Relaxed point defects in Li2In2GeSe6 (Cc)

Each is one defect in a periodic cell, named by the atoms that it adds and removes. Nearby atoms may have rearranged, and its site needn't be the most stable one. Unless it was free, the lattice is the bulk crystal's, which may come from another functional.

Li in place of one Se atom (Ge6In12Li13Se35, charge -1), loosely relaxed in r2SCAN+rVV10:
66
Lattice="-4.4341 0 11.892 12.7635 0 0.0941 6.3817 11.172 0.047" pbc="T T T"
In 4.319 0.468 0.163
Li 12.954 0.772 0.164
In 17.141 7.979 0.179
Li 12.69 8.262 0.236
In 10.752 4.223 0.261
Se 8.579 5.599 0.646
Se 15.045 9.435 0.748
Se 2.375 2.068 0.783
Se 4.557 5.702 1.399
Se 10.908 1.913 1.464
Se 10.954 9.554 1.67
Li 14.746 4.945 1.826
Li 8.368 1.273 1.949
Li 8.425 9.177 2.194
Ge 8.67 5.393 2.974
Ge 15.203 9.202 3.079
Ge 2.853 1.992 3.204
Se 14.11 7.2 3.543
Se 1.333 0.105 3.643
Se 7.485 3.428 3.585
Se 10.907 5.366 3.614
Se 4.733 9.28 3.564
In 5.296 6.766 3.66
In 11.758 2.821 3.786
Se 1.335 3.784 3.954
Se 7.814 7.299 4.033
In 11.597 11.134 4.007
Se 14.384 11.043 4.172
Li 4.988 3.085 4.612
Se 4.39 5.507 5.807
Li 4.008 10.402 5.841
Li 10.491 6.711 5.893
In 2.062 6.833 5.915
Se 10.753 1.827 5.988
In 8.47 3.075 6.024
Se 10.76 9.292 6.003
In 8.549 10.589 6.054
Se 6.251 1.756 6.59
Se 12.718 5.441 6.657
Se 6.366 9.235 6.655
Se 8.665 5.335 7.361
Se 15.007 9.041 7.426
Se 2.175 1.642 7.503
Li 3.733 3.668 7.658
Li 6.169 5.99 7.817
Li -0.384 2.058 8.003
Li 12.387 9.572 7.981
Ge 6.527 1.949 8.94
Ge 0.097 5.669 8.873
Ge 6.511 9.396 8.981
Se 2.361 5.516 9.498
Se -1.097 0.079 9.63
Se 8.762 1.809 9.634
Se 5.474 3.925 9.589
In 3.057 8.091 9.622
In 2.999 0.589 9.737
In 9.395 4.361 9.681
Se 11.747 7.59 9.655
Se 8.718 9.232 9.728
Se 5.557 0.075 9.946
Se -0.829 3.793 9.922
Se 5.567 7.451 9.894
Li 1.934 4.382 11.83
Se 8.539 5.552 11.84
Se 2.236 9.217 11.825
Se 2.178 1.791 11.888

Li in place of one Se atom (Ge6In12Li13Se35, charge -3), relaxed in r2SCAN+rVV10:
66
Lattice="-4.4341 0 11.892 12.7635 0 0.0941 6.3817 11.172 0.047" pbc="T T T"
Li 1.794 2.823 0.113
Li 6.562 4.376 0.056
Li 12.811 8.184 0.138
Se 6.647 9.23 0.069
In 10.785 4.299 0.213
Se 13.166 5.419 0.17
In 4.033 0.76 0.264
In 17.131 7.939 0.304
Se 8.685 5.756 0.736
Se 15.047 9.401 0.846
Se 10.931 9.313 1.495
Se 10.906 2.061 1.607
Se 4.496 5.682 1.557
Li 8.305 1.561 1.995
Li 8.422 9.054 2.105
Ge 2.246 1.979 2.543
Li 14.692 5.362 2.452
Ge 8.767 5.473 3.056
Ge 15.113 9.222 3.186
Se 4.483 1.895 3.536
Se 7.607 11.133 3.517
Se 7.51 3.581 3.634
In 11.603 10.55 3.635
Se 10.997 5.553 3.765
In 5.267 6.752 3.833
Se 4.595 9.295 3.766
In 11.757 3.028 3.917
Se 13.908 7.334 3.876
Se 7.798 7.366 4.06
Se 14.141 11.153 4.079
Se 1.451 3.64 4.248
Li 4.133 2.862 5.912
Se 10.792 9.416 5.885
In 8.532 10.756 5.937
Se 10.729 1.861 6.006
In 8.454 3.158 6.039
Se 4.38 5.555 5.974
Li 10.553 6.782 6.028
In 2.102 6.84 6.178
Li 4.298 10.361 6.184
Se 6.556 9.161 6.602
Se 6.423 1.711 6.683
Se 12.712 5.49 6.842
Se 8.624 5.449 7.35
Se 2.308 1.688 7.46
Se 15.074 9.118 7.559
Li -0.285 2.118 7.949
Li 6.093 5.915 7.944
Li 12.508 9.715 7.903
Ge 6.573 9.462 8.952
Ge 6.597 1.999 9.092
Ge 0.12 5.684 9.106
Se -1.076 0.139 9.426
In 9.376 4.432 9.641
Se 2.422 5.543 9.629
Se 5.425 4.043 9.684
Se 11.811 7.703 9.75
Se 8.809 9.257 9.662
In 3.069 0.63 9.761
In 3.083 8.1 9.758
Se 5.622 7.504 9.894
Se 8.953 1.823 9.965
Se -0.867 3.684 9.994
Se 11.99 11.106 9.994
Li 7.538 0.421 11.72
Se 2.271 1.81 11.874

Li in place of one Se atom (Ge6In12Li13Se35, charge +2, atomic moments summing to 0.6 μB), loosely relaxed in r2SCAN+rVV10:
66
Lattice="-4.4341 0 11.892 12.7635 0 0.0941 6.3817 11.172 0.047" pbc="T T T"
Se 6.588 1.87 0.075
Li 6.401 4.512 0.129
In 17.196 7.857 0.186
Li 12.824 8.246 0.165
In 4.436 0.427 0.348
Li 13.192 3.017 0.687
Se 8.555 5.888 0.812
Se 15.128 9.359 0.808
Se 10.756 2.19 1.404
Se 4.543 5.686 1.528
Se 10.966 9.35 1.683
Li 14.753 5.709 1.909
Li 8.278 1.546 2.058
Li 8.341 8.816 2.08
Ge 2.703 1.441 2.717
Se 1.485 3.459 2.947
Ge 8.83 5.471 3.11
Ge 15.269 9.156 3.133
Se 7.656 10.972 3.605
In 11.712 3.005 3.722
Se 7.606 3.567 3.665
Se 11.104 5.56 3.684
Se 4.734 9.249 3.702
In 5.357 6.693 3.807
Se 13.976 7.32 3.789
Se 4.713 1.748 3.85
In 11.83 10.338 3.95
Se 14.33 11.072 4.106
Se 7.875 7.309 4.203
Se 10.903 1.89 5.903
Se 4.425 5.552 5.944
Li 4.051 10.44 5.94
In 8.623 3.186 6.045
Li 10.681 6.619 6.066
In 2.178 6.851 6.109
Se 10.799 9.276 6.073
In 8.569 10.651 6.116
Li 4.338 2.947 6.248
Se 12.885 5.322 6.732
Se 6.671 1.617 6.776
Se 6.359 9.403 6.773
Se 2.31 1.726 7.432
Se 8.699 5.428 7.39
Se 15.042 9.114 7.515
Li 6.129 6.021 7.895
Li -0.257 2.18 7.963
Li 12.51 9.6 8.036
Ge 0.191 5.646 8.965
Ge 6.606 2.015 9.085
Ge 6.524 9.519 9.114
Se 5.299 3.904 9.487
In 9.481 4.473 9.642
Se 2.406 5.583 9.689
Se 11.741 7.546 9.664
In 3.049 8.142 9.703
In 2.988 0.753 9.757
Se 8.765 9.376 9.751
Se 5.535 0.101 9.929
Se -1.073 0.211 9.854
Se 8.757 1.931 10.044
Se -0.814 3.773 9.988
Se 5.582 7.556 9.962
Se 8.495 5.568 11.818
Li 7.217 0.216 11.879
In 6.102 4.462 11.91
Se 2.201 9.25 11.908

Li in place of one Se atom (Ge6In12Li13Se35, charge -2, atomic moments summing to 0.6 μB), relaxed in r2SCAN+rVV10:
66
Lattice="-4.4341 0 11.892 12.7635 0 0.0941 6.3817 11.172 0.047" pbc="T T T"
Li 1.766 2.805 0.123
Li 6.545 4.392 0.089
Se 13.168 5.395 0.144
Li 12.792 8.191 0.144
Se 6.635 9.218 0.063
In 10.789 4.283 0.239
In 4.022 0.772 0.258
In 17.124 7.916 0.301
Se 8.696 5.753 0.738
Se 15.041 9.387 0.841
Se 10.914 9.359 1.48
Se 10.916 2.05 1.613
Se 4.506 5.674 1.562
Li 8.301 1.567 1.995
Li 8.411 9.069 2.116
Li 14.715 5.377 2.443
Ge 2.253 1.98 2.561
Ge 8.777 5.474 3.06
Ge 15.125 9.227 3.18
Se 7.601 11.145 3.54
Se 4.489 1.896 3.552
Se 7.513 3.589 3.636
In 11.603 10.552 3.639
Se 11.007 5.54 3.753
In 5.28 6.754 3.832
Se 4.601 9.298 3.757
In 11.783 3.015 3.918
Se 13.91 7.348 3.857
Se 7.814 7.362 4.065
Se 14.148 11.155 4.062
Se 1.461 3.671 4.236
Li 4.125 2.872 5.917
Se 10.799 9.419 5.89
In 8.536 10.752 5.946
Se 10.743 1.86 6.006
In 8.488 3.176 6.029
Se 4.384 5.557 5.97
Li 10.573 6.782 6.016
In 2.11 6.843 6.153
Li 4.282 10.36 6.173
Se 6.548 9.162 6.605
Se 6.455 1.719 6.724
Se 12.736 5.461 6.834
Se 8.634 5.455 7.357
Se 2.303 1.693 7.458
Se 15.057 9.111 7.556
Li 6.089 5.912 7.945
Li 12.489 9.691 7.92
Li -0.282 2.101 7.95
Ge 6.576 9.444 8.945
Ge 6.59 1.994 9.075
Ge 0.137 5.678 9.078
Se -1.072 0.108 9.436
In 9.411 4.457 9.628
Se 5.451 3.969 9.682
Se 2.41 5.554 9.658
Se 8.807 9.271 9.673
In 3.024 0.655 9.766
Se 11.77 7.639 9.751
In 3.086 8.114 9.751
Se 5.604 0.006 9.943
Se 8.866 1.842 9.895
Se 5.621 7.504 9.909
Se -0.849 3.702 9.992
Li 7.528 0.396 11.751
Se 2.246 1.821 11.883

Li in place of one Ge atom (Ge5In12Li13Se36, charge -3), loosely relaxed in r2SCAN+rVV10:
66
Lattice="-4.4341 0 11.892 12.7635 0 0.0941 6.3817 11.172 0.047" pbc="T T T"
Li 6.534 4.505 0.073
Li 12.886 0.801 0.177
Li 12.745 8.255 0.164
In 10.802 4.176 0.255
In 17.133 8.016 0.258
Se 2.188 2.167 0.537
In 4.359 0.846 0.672
Se 8.746 5.714 0.742
Se 15.027 9.469 0.8
Se 4.606 5.746 1.45
Se 10.922 1.933 1.583
Se 10.887 9.497 1.6
Li 2.099 4.608 1.708
Li 8.305 1.524 2.141
Li 8.274 9.221 2.166
Li 2.366 1.871 2.954
Ge 8.878 5.455 3.072
Ge 15.149 9.143 3.124
Se 4.76 1.777 3.404
Se 0.992 0.022 3.62
Se 7.53 3.627 3.631
Se 14.074 7.157 3.595
Se 4.646 9.285 3.627
Se 11.072 5.333 3.766
In 5.339 6.748 3.762
In 12.081 2.634 3.894
In 11.638 10.503 3.903
Se 7.879 7.375 4.034
Se 1.533 3.835 4.096
Se 14.221 10.989 4.215
Li 3.713 3.029 5.499
Se 4.417 5.595 5.918
Li 10.473 6.705 5.928
Se 10.744 1.826 6.048
In 8.499 3.169 6.03
In 2.1 6.829 5.965
Se 10.618 9.385 6.021
Li 4.079 10.397 5.962
In 8.333 10.762 5.974
Se 6.251 1.91 6.578
Se 12.714 5.532 6.741
Se 6.319 9.261 6.744
Se 2.176 1.735 7.453
Se 8.665 5.386 7.461
Se 14.995 9.088 7.469
Li 6.088 5.881 7.987
Li 12.406 9.613 7.974
Li -0.4 2.033 8.126
Ge 6.478 2.002 8.901
Ge 0.131 5.746 8.951
Ge 6.493 9.497 9.069
Se 8.692 1.822 9.633
Se 2.379 5.599 9.601
In 2.959 0.662 9.701
Se 5.386 3.903 9.693
Se 11.763 7.668 9.717
In 3.038 8.142 9.679
Se 8.746 9.276 9.682
In 9.412 4.341 9.76
Se 5.522 0.093 9.87
Se -0.951 0.167 9.894
Se -0.8 3.876 9.994
Se 5.554 7.526 9.952
Se 2.29 1.866 11.906
Se 8.588 5.549 11.923
Se 2.202 9.302 11.861

Li in place of one Ge atom (Ge5In12Li13Se36, charge -2, atomic moments summing to 0.7 μB), relaxed in r2SCAN+rVV10:
66
Lattice="-4.4341 0 11.892 12.7635 0 0.0941 6.3817 11.172 0.047" pbc="T T T"
Li 6.539 4.504 0.14
In 10.773 4.203 0.207
Li 12.738 8.224 0.151
In 17.12 7.98 0.269
In 4.381 0.796 0.61
Se 2.138 2.052 0.575
Se 8.75 5.762 0.743
Se 15.021 9.435 0.827
Se 4.591 5.724 1.484
Se 10.897 1.981 1.566
Se 10.893 9.479 1.593
Li 2.094 4.539 1.675
Li 8.291 1.526 2.131
Li 8.285 9.209 2.121
Li 2.472 1.886 2.957
Ge 8.88 5.5 3.067
Ge 15.172 9.128 3.145
Se 4.815 1.781 3.368
Se 0.95 0.058 3.582
Se 7.551 3.66 3.619
Se 14.119 7.126 3.664
Se 4.667 9.281 3.672
Se 11.081 5.454 3.771
In 5.347 6.734 3.783
In 11.93 2.823 3.864
In 11.655 10.494 3.888
Se 7.876 7.407 4.042
Se 1.521 3.741 4.116
Se 14.231 10.973 4.222
Li 3.846 3.013 5.532
Se 4.434 5.589 5.943
Se 10.727 1.867 6.015
In 8.474 3.197 6.037
Li 10.509 6.714 5.992
In 2.127 6.835 6.047
Se 10.618 9.405 6.007
Li 4.051 10.42 5.992
In 8.344 10.783 5.964
Se 6.246 1.903 6.559
Se 6.322 9.295 6.719
Se 12.747 5.489 6.784
Se 2.191 1.754 7.423
Se 8.656 5.415 7.454
Se 14.99 9.089 7.519
Li 6.093 5.874 7.986
Li 12.389 9.589 8.002
Li -0.39 2.05 8.078
Ge 6.469 1.992 8.884
Ge 0.128 5.711 9.001
Ge 6.511 9.503 9.051
Se 8.702 1.822 9.555
In 2.969 0.676 9.677
Se 5.372 3.898 9.658
In 9.395 4.351 9.732
Se 2.368 5.584 9.666
Se 11.731 7.623 9.737
In 3.041 8.129 9.719
Se 8.758 9.29 9.678
Se 5.528 0.093 9.881
Se -0.946 0.174 9.86
Se 5.57 7.533 9.932
Se -0.831 3.821 10.008
Li 8.337 0.778 11.943
Se 2.283 1.868 11.884
Se 8.592 5.521 11.923
Se 2.177 9.294 11.885

Ge in place of one Se atom (Ge7In12Li12Se35, charge -2), loosely relaxed in r2SCAN+rVV10:
66
Lattice="-4.4341 0 11.892 12.7635 0 0.0941 6.3817 11.172 0.047" pbc="T T T"
Se 12.856 5.569 0.15
In 17.114 7.837 0.134
In 4.289 0.421 0.248
In 10.64 4.209 0.178
Ge 1.982 1.672 0.374
Se 8.515 5.634 0.689
Se 15.067 9.386 0.709
Se 10.847 2.048 1.632
Se 4.504 5.722 1.579
Se 10.996 9.295 1.605
Li 8.354 9.134 2.04
Li 8.263 1.694 2.098
Li 14.652 5.41 2.193
Ge 2.441 1.955 2.741
Ge 8.778 5.534 3.013
Ge 15.198 9.279 3.039
Se 1.277 0.014 3.542
Se 4.66 9.414 3.643
Se 4.643 1.89 3.663
Se 10.991 5.64 3.737
Se 14.008 7.417 3.742
Se 7.581 3.68 3.75
In 5.318 6.864 3.769
In 11.686 10.514 3.803
In 11.756 3.116 3.883
Se 7.856 7.451 3.995
Se 1.517 3.726 4.06
Se 14.228 11.153 4.061
Li 3.999 3.094 5.891
Se 4.442 5.723 5.942
Se 10.78 9.427 5.998
Li 4.222 10.501 6.023
In 8.53 10.788 6.02
Se 10.842 1.998 6.076
Li 10.545 6.782 6.089
In 2.171 7.023 6.101
In 8.549 3.258 6.173
Se 6.324 1.917 6.563
Se 12.82 5.66 6.592
Se 6.475 9.243 6.571
Se 2.292 1.756 7.492
Se 8.74 5.436 7.626
Se 15.086 9.254 7.554
Li 6.09 5.8 8.052
Li 12.474 9.386 8.081
Li -0.265 2.288 8.249
Ge 6.509 1.949 8.887
Ge 0.073 5.222 8.907
Ge 6.604 9.38 8.904
Se -0.86 0.119 9.526
Se 2.409 5.564 9.517
Se 8.724 1.839 9.552
Se 5.3 3.797 9.64
Se 8.846 9.21 9.569
In 3.044 0.598 9.729
Se 11.785 7.344 9.657
In 3.034 8.075 9.694
Se 5.619 0.018 9.889
In 9.459 4.392 9.948
Se 5.603 7.527 9.939
Se -1.174 3.365 10.923
Li 7.848 0.593 11.717
Li 1.848 4.372 11.829
Se 2.206 1.715 11.903
Se 2.148 9.22 11.869
Li 8.369 8.197 11.953

Ge in place of one Se atom (Ge7In12Li12Se35, charge -1, atomic moments summing to 0.4 μB), relaxed in r2SCAN+rVV10:
66
Lattice="-4.4341 0 11.892 12.7635 0 0.0941 6.3817 11.172 0.047" pbc="T T T"
Li 6.459 4.428 0.086
In 4.244 0.623 0.225
In 10.744 4.23 0.17
In 17.134 7.916 0.246
Ge 2.05 2.045 0.437
Se 8.671 5.727 0.721
Se 15.034 9.385 0.77
Se 4.519 5.693 1.529
Se 10.941 9.438 1.537
Se 10.84 2.042 1.601
Li 8.273 1.586 2.073
Li 8.373 9.096 2.085
Li 14.669 5.285 2.186
Ge 2.411 1.858 2.81
Ge 8.802 5.497 3.042
Ge 15.167 9.209 3.098
Se 7.605 11.109 3.636
Se 7.546 3.633 3.657
Se 13.967 7.319 3.745
Se 4.641 9.307 3.665
Se 4.608 1.865 3.758
Se 11.019 5.564 3.76
In 5.315 6.76 3.784
In 11.659 10.503 3.79
In 11.746 3.019 3.87
Se 1.478 3.655 4.112
Se 7.845 7.383 4.05
Se 14.21 11.091 4.102
Se 10.744 1.901 6.013
Li 3.978 3.02 5.973
Se 4.397 5.632 5.95
Se 10.776 9.36 5.973
Li 4.177 10.417 6.021
In 8.53 10.718 6.04
In 8.482 3.213 6.08
Li 10.514 6.718 6.063
In 2.128 6.921 6.08
Se 6.317 1.839 6.601
Se 6.453 9.214 6.613
Se 12.778 5.485 6.746
Se 2.264 1.702 7.487
Se 8.663 5.413 7.506
Se 15.045 9.156 7.536
Li -0.321 2.091 8.032
Li 6.074 5.825 8.006
Li 12.459 9.56 8.019
Ge 6.545 1.976 8.92
Ge 6.578 9.404 8.938
Ge 0.173 5.669 8.979
Se -1.003 0.076 9.564
Se 5.342 3.842 9.646
Se 2.413 5.592 9.635
Se 8.814 9.264 9.62
In 3.057 0.642 9.747
Se 8.732 1.869 9.743
Se 11.756 7.575 9.705
In 3.095 8.148 9.717
In 9.44 4.409 9.799
Se 5.625 0.057 9.926
Se 5.619 7.503 9.936
Se -0.795 3.803 10.045
Li 7.812 0.578 11.832
Se 2.228 1.783 11.898
Se 2.186 9.247 11.901
Se 8.552 5.57 11.959
Li 8.313 8.222 11.972

Ge in place of one Li atom (Ge7In12Li11Se36, charge +3), loosely relaxed in r2SCAN+rVV10:
66
Lattice="-4.4341 0 11.892 12.7635 0 0.0941 6.3817 11.172 0.047" pbc="T T T"
Li 12.776 8.197 0.122
In 10.808 4.209 0.239
Li 6.484 4.567 0.163
In 17.106 7.931 0.268
In 4.437 0.684 0.412
Se 2.225 2.021 0.61
Se 15.029 9.458 0.747
Se 8.73 5.719 0.757
Se 4.544 5.707 1.534
Se 10.902 9.486 1.53
Se 11.008 1.989 1.628
Li 8.448 1.38 1.974
Li 8.309 8.914 1.99
Li 14.774 5.266 2.138
Ge 2.4 1.767 2.941
Ge 8.837 5.47 3.072
Ge 15.166 9.202 3.068
Se 4.694 1.843 3.442
Se 4.641 9.332 3.636
Se 7.527 11.056 3.557
Se 7.827 3.452 3.668
Se 11.073 5.61 3.749
Se 13.963 7.307 3.663
In 11.796 3.108 3.843
In 5.301 6.792 3.787
In 11.705 10.457 3.833
Se 1.561 3.622 4.103
Se 7.851 7.329 4.097
Se 14.232 11.067 4.148
Li 4.177 3.226 5.637
Se 4.397 5.727 5.986
Li 10.492 6.838 6.023
In 2.112 6.983 5.998
Se 10.706 9.495 6.037
Li 3.95 10.316 5.975
In 8.355 10.548 5.959
Se 10.848 1.86 6.156
In 8.397 3.332 6.195
Se 6.306 1.855 6.634
Se 6.257 9.19 6.63
Se 12.741 5.554 6.656
Se 1.905 1.688 7.476
Se 8.663 5.537 7.502
Se 14.907 9.145 7.563
Ge -0.449 1.922 8.041
Li 6.05 5.936 8.067
Li 12.337 9.464 8.168
Ge 0.233 5.686 8.855
Ge 6.542 9.359 8.927
Ge 6.482 2 8.962
Se -1.064 0.142 9.559
Se 8.738 1.866 9.591
Se 2.405 5.512 9.63
Se 8.765 9.29 9.608
Se -0.779 3.637 9.706
Se 5.394 3.909 9.7
In 2.98 8.09 9.695
In 3.008 0.636 9.795
In 9.299 4.423 9.755
Se 11.612 7.349 9.796
Se 5.541 0.099 9.95
Se 5.54 7.62 10.089
Se 2.227 1.911 11.879
Se 2.141 9.248 11.856
Li 8.326 0.709 11.969
Se 8.638 5.53 11.975

Ge in place of one Li atom (Ge7In12Li11Se36, charge +2, atomic moments summing to 0.7 μB), relaxed in r2SCAN+rVV10:
66
Lattice="-4.4341 0 11.892 12.7635 0 0.0941 6.3817 11.172 0.047" pbc="T T T"
In 4.383 0.398 0.083
Ge 12.781 0.824 0.103
In 10.716 4.413 0.116
Li 6.349 4.479 0.094
Li 12.775 8.229 0.123
In 17.047 7.981 0.218
Se 2.214 1.935 0.687
Se 8.583 5.759 0.746
Se 15.004 9.488 0.801
Se 10.937 2.116 1.498
Se 4.507 5.775 1.497
Se 10.871 9.406 1.558
Li 8.289 1.328 1.935
Li 14.706 5.341 2.138
Li 8.344 8.925 2.15
Ge 2.365 1.707 3.075
Ge 8.768 5.448 3.056
Ge 15.149 9.189 3.122
Se 4.634 1.852 3.568
Se 7.722 3.441 3.594
Se 11.023 5.593 3.673
Se 13.926 7.307 3.723
Se 4.627 9.306 3.664
Se 7.542 10.994 3.69
In 5.253 6.76 3.808
In 11.672 10.459 3.82
In 11.709 3.081 3.903
Se 1.479 3.646 4.014
Se 14.195 11.073 4.131
Se 7.8 7.273 4.156
Se 10.792 1.867 5.997
Li 4.164 2.968 5.96
Se 4.351 5.612 5.952
Li 10.512 6.71 6.036
Se 10.759 9.343 5.981
Li 4.128 10.409 5.981
In 8.528 3.177 6.078
In 2.093 6.918 6.06
In 8.503 10.633 6.147
Se 6.435 1.722 6.679
Se 12.757 5.477 6.733
Se 6.384 9.201 6.67
Se 2.294 1.717 7.417
Se 8.644 5.397 7.466
Se 14.997 9.178 7.491
Li -0.264 2.182 7.923
Li 6.071 5.937 7.951
Li 12.432 9.615 8.035
Ge 6.46 1.984 8.988
Ge 0.155 5.697 8.958
Ge 6.544 9.421 8.984
Se -1.052 0.141 9.572
Se 5.331 3.909 9.611
In 3.079 8.152 9.613
In 3.018 0.707 9.707
Se 8.733 1.872 9.724
Se 2.373 5.624 9.667
Se 11.693 7.581 9.687
Se 8.77 9.328 9.675
In 9.502 4.543 9.764
Se 5.569 0.101 10.029
Se -0.792 3.786 9.952
Se 5.582 7.544 9.999
Se 2.122 1.827 11.881
Se 8.592 5.592 11.947
Se 2.21 9.285 11.884

Ge in place of one In atom (Ge7In11Li12Se36, charge -1), relaxed in r2SCAN+rVV10:
66
Lattice="-4.4341 0 11.892 12.7635 0 0.0941 6.3817 11.172 0.047" pbc="T T T"
Li 12.632 0.794 0.1
In 10.702 4.193 0.114
Li 6.408 4.496 0.12
Li 12.75 8.188 0.099
In 4.315 0.532 0.15
In 17.132 7.983 0.219
Se 2.193 1.95 0.691
Se 8.668 5.712 0.755
Se 15.013 9.404 0.781
Se 10.731 1.98 1.355
Se 4.524 5.765 1.506
Se 10.882 9.455 1.532
Li 8.285 1.588 2.045
Li 14.686 5.291 2.068
Li 8.31 9.026 2.066
Ge 2.405 1.833 3.025
Ge 8.873 5.382 3.061
Ge 15.169 9.185 3.102
Se 4.661 1.823 3.634
Se 7.517 3.598 3.691
Se 13.932 7.312 3.731
Se 4.641 9.299 3.691
Se 7.569 11.097 3.699
Ge 11.811 2.712 3.819
Se 11.098 5.249 3.754
In 5.376 6.756 3.78
In 11.678 10.457 3.815
Se 1.604 3.765 4.014
Se 7.934 7.327 4.046
Se 14.212 11.072 4.104
Li 4.053 3.051 5.906
Se 4.444 5.677 5.964
Li 10.558 6.61 5.966
Se 10.75 9.307 5.963
Li 4.112 10.48 6.04
Se 10.688 1.874 6.146
In 8.502 3.183 6.118
In 2.147 6.922 6.054
In 8.507 10.667 6.111
Se 6.333 1.801 6.643
Se 12.827 5.45 6.742
Se 6.394 9.228 6.677
Se 2.24 1.724 7.432
Se 8.661 5.451 7.462
Se 15.025 9.152 7.529
Li -0.37 2.184 7.977
Li 6.12 5.93 7.984
Li 12.446 9.647 7.983
Ge 6.501 2.001 8.96
Ge 0.159 5.715 8.963
Ge 6.533 9.439 8.999
Se -1.053 0.148 9.607
Se 5.325 3.917 9.556
In 3.038 0.725 9.708
Se 8.723 1.889 9.68
In 9.415 4.431 9.741
Se 2.383 5.615 9.675
Se 11.754 7.63 9.675
In 3.046 8.162 9.722
Se 8.766 9.34 9.673
Se 5.556 0.085 9.924
Se -0.815 3.845 9.985
Se 5.576 7.547 9.994
Se 2.14 1.837 11.885
Se 8.519 5.557 11.906
Se 2.177 9.312 11.889

In in place of one Se atom (Ge6In13Li12Se35, charge +1), relaxed in r2SCAN+rVV10:
66
Lattice="-4.4341 0 11.892 12.7635 0 0.0941 6.3817 11.172 0.047" pbc="T T T"
In 4.372 0.518 0.14
Li 12.918 0.856 0.122
In 10.712 4.287 0.17
In 17.106 8.057 0.177
Se 8.619 5.748 0.691
Se 2.382 2.031 0.819
Se 15.006 9.509 0.768
Se 10.946 2.03 1.469
Se 4.486 5.835 1.476
Se 10.801 9.373 1.481
Li 14.806 4.695 1.684
Li 8.436 1.293 1.779
Li 8.221 9.036 2.067
Ge 8.799 5.525 3.006
Ge 15.209 9.285 3.089
Ge 2.589 1.729 3.206
Se 7.701 3.523 3.558
Se 4.685 9.454 3.643
Se 11.036 5.586 3.691
In 5.273 6.882 3.725
Se 13.847 7.391 3.683
Se 7.481 11.068 3.66
In 11.744 3.011 3.77
In 11.969 9.385 3.804
In 5.336 1.91 3.866
Se 1.456 3.715 3.96
Se 13.969 11.113 3.997
Se 7.809 7.361 4.071
Se 10.761 1.908 5.942
Se 4.314 5.751 5.873
Li 4.165 10.453 6.025
In 8.448 10.6 6.02
In 8.491 3.182 6.067
Li 10.477 6.626 6.065
In 2.021 6.988 6.087
Se 10.726 9.254 6.062
Se 6.285 1.832 6.631
Se 12.744 5.476 6.723
Se 6.361 9.185 6.691
Li 4.078 3.394 6.961
Se 2.223 1.644 7.409
Se 8.606 5.42 7.417
Se 14.994 9.229 7.507
Li -0.344 2.178 7.942
Li 6.079 6.056 7.905
Li 12.45 9.634 8.08
Ge 0.117 5.722 8.949
Ge 6.515 1.997 9.005
Ge 6.52 9.428 9.004
Se -1.042 0.151 9.627
Se 8.774 1.859 9.591
Se 5.356 3.931 9.582
Se 2.367 5.634 9.576
In 3.014 0.659 9.691
In 9.399 4.414 9.69
Se 11.708 7.632 9.669
In 3.033 8.19 9.69
Se 8.756 9.291 9.66
Se -0.831 3.83 9.949
Se 5.554 0.12 10.003
Se 5.549 7.543 9.983
Se 2.176 1.848 11.87
Li 1.934 4.536 11.928
Se 8.553 5.55 11.871
Se 2.168 9.343 11.853
Li 8.313 8.185 11.97

In in place of one Se atom (Ge6In13Li12Se35, charge +3), loosely relaxed in r2SCAN+rVV10:
66
Lattice="-4.4341 0 11.892 12.7635 0 0.0941 6.3817 11.172 0.047" pbc="T T T"
Li 6.355 4.497 0.103
Se 13.15 5.123 0.113
In 10.595 4.367 0.153
In 17.151 7.769 0.208
Li 12.982 7.971 0.388
In 13.592 2.365 0.538
Li 17.287 10.924 0.48
Se 8.58 5.821 0.774
Se 15.134 9.407 0.828
Se 11.047 2.142 1.588
Se 4.528 5.661 1.599
Se 11.024 9.194 1.606
Li 8.348 8.898 1.965
Li 8.279 1.596 2.076
Li 14.836 5.467 2.42
Ge 2.263 1.759 2.651
Se 4.594 1.83 3.007
Ge 8.77 5.526 3.097
Ge 15.176 9.241 3.183
Se 7.6 11.009 3.501
Se 7.591 3.604 3.677
Se 11.04 5.636 3.669
Se 4.65 9.363 3.722
In 5.318 6.814 3.83
Se 13.923 7.387 3.814
In 11.656 10.518 3.757
In 11.749 3.162 4.039
Se 1.555 3.571 4.006
Se 7.848 7.405 4.132
Se 14.187 11.163 4.082
Li 4.273 2.945 5.645
Se 4.409 5.587 5.927
Li 10.568 6.815 5.998
Se 10.749 9.471 5.951
Li 4.113 10.473 6.033
In 8.501 10.792 5.986
Se 10.791 1.939 6.08
In 8.541 3.272 6.086
In 2.172 6.905 6.127
Se 6.559 1.728 6.727
Se 12.789 5.487 6.731
Se 6.422 9.378 6.716
Se 2.354 1.843 7.305
Se 8.655 5.519 7.438
Se 15.045 9.161 7.537
Li 12.49 9.521 7.949
Li -0.205 2.121 8.014
Li 6.037 5.943 7.961
Ge 6.618 1.982 9.041
Ge 0.18 5.676 8.964
Ge 6.484 9.523 9.032
In 3.228 0.903 9.542
Se 5.335 3.831 9.637
In 9.599 4.466 9.563
Se 2.4 5.619 9.671
Se 11.642 7.512 9.714
In 3.029 8.18 9.729
Se 8.88 1.845 9.8
Se 5.657 0.007 9.861
Se -0.996 0.239 9.877
Se -0.733 3.756 9.991
Se 5.581 7.576 9.963
Se 8.663 9.54 9.996
Se 2.418 1.905 11.806
Se 2.1 9.277 11.911
In 7.149 11.091 11.853
